Relaxed structures: I4/mmm MoSi2(001) on P63/mmc Ru(0001)

3 cells of MoSi2(001) on 5 of Ru(0001), with [110] along [1-100]; the film is strained by +3.4% and −0.5% in the plane and −0.1% along its normal. The learned potential PET-MAD placed the film on the substrate, for up to three pairs of terminations. DFT then relaxed up to 6 Å on each side of the interface, with the rest of the substrate held and the rest of the film rigid, and the same atoms of each slab alone.

The interface (9 Mo, 30 Ru and 18 Si atoms), relaxed in r2SCAN+rVV10:
57
Lattice="0 4.6751 0 -6.7479 -2.3375 0 0 0 35.84" pbc="T T F"
Ru -6.747 -0.78 6.685
Ru -4.048 -0.78 6.685
Ru -5.397 1.557 6.685
Ru -2.698 1.557 6.685
Ru -1.349 3.895 6.685
Ru -5.398 -1.558 8.737
Ru -4.049 0.779 8.737
Ru -1.349 0.779 8.737
Ru -2.699 3.117 8.737
Ru 0 3.117 8.737
Ru -4.049 -0.78 10.889
Ru -5.399 1.557 10.889
Ru -2.7 1.557 10.889
Ru -0.001 1.557 10.889
Ru -1.35 3.895 10.889
Ru -5.413 -1.565 13.029
Ru -6.746 0.771 13.031
Ru -4.058 0.77 13.035
Ru -1.35 0.77 13.035
Ru -2.705 3.107 13.018
Ru -4.068 -0.775 15.148
Ru -2.7 1.523 15.128
Ru -0.015 1.564 15.15
Ru -5.388 1.565 15.151
Ru -1.336 3.9 15.151
Ru -2.707 3.099 17.137
Ru -6.744 0.869 17.249
Ru -5.41 -1.468 17.252
Ru -3.998 0.736 17.333
Ru -1.407 0.737 17.336
Si -2.696 -0.454 19.141
Si -5.008 1.881 19.118
Si -0.386 1.881 19.118
Mo -4.938 -0.463 20.31
Mo -2.697 1.872 20.274
Mo -0.455 4.212 20.31
Si -2.697 -0.475 21.599
Si -4.939 1.88 21.59
Si -0.454 1.88 21.59
Si -4.952 -0.462 22.894
Si -2.698 1.871 22.886
Si -0.444 4.213 22.894
Mo -2.698 -0.463 24.181
Mo -4.947 1.875 24.181
Mo -0.449 1.875 24.181
Si -4.946 -0.462 25.451
Si -2.697 1.875 25.451
Si -0.448 4.213 25.451
Si -2.693 -0.461 26.743
Si -4.942 1.876 26.743
Si -0.443 1.876 26.743
Mo -4.944 -0.462 28.005
Mo -2.694 1.875 28.005
Mo -0.445 4.213 28.005
Si -2.692 -0.462 29.224
Si -4.941 1.875 29.224
Si -0.443 1.875 29.224

The strained slab of I4/mmm MoSi2(001) alone (9 Mo and 18 Si atoms), relaxed in r2SCAN+rVV10:
27
Lattice="0 4.6751 0 -6.7479 -2.3375 0 0 0 24" pbc="T T F"
Si -2.697 -0.462 6.962
Si -4.946 1.876 6.962
Si -0.447 1.876 6.962
Mo -4.946 -0.462 8.137
Mo -2.696 1.876 8.137
Mo -0.447 4.213 8.137
Si -2.696 -0.462 9.423
Si -4.946 1.876 9.423
Si -0.447 1.876 9.423
Si -4.945 -0.461 10.707
Si -2.696 1.876 10.707
Si -0.447 4.214 10.707
Mo -2.696 -0.462 12.003
Mo -4.945 1.876 12.003
Mo -0.447 1.876 12.003
Si -4.944 -0.461 13.273
Si -2.695 1.877 13.273
Si -0.446 4.214 13.273
Si -2.691 -0.46 14.566
Si -4.94 1.877 14.566
Si -0.441 1.877 14.566
Mo -4.941 -0.461 15.827
Mo -2.692 1.877 15.827
Mo -0.443 4.214 15.827
Si -2.69 -0.461 17.046
Si -4.939 1.877 17.046
Si -0.44 1.877 17.046
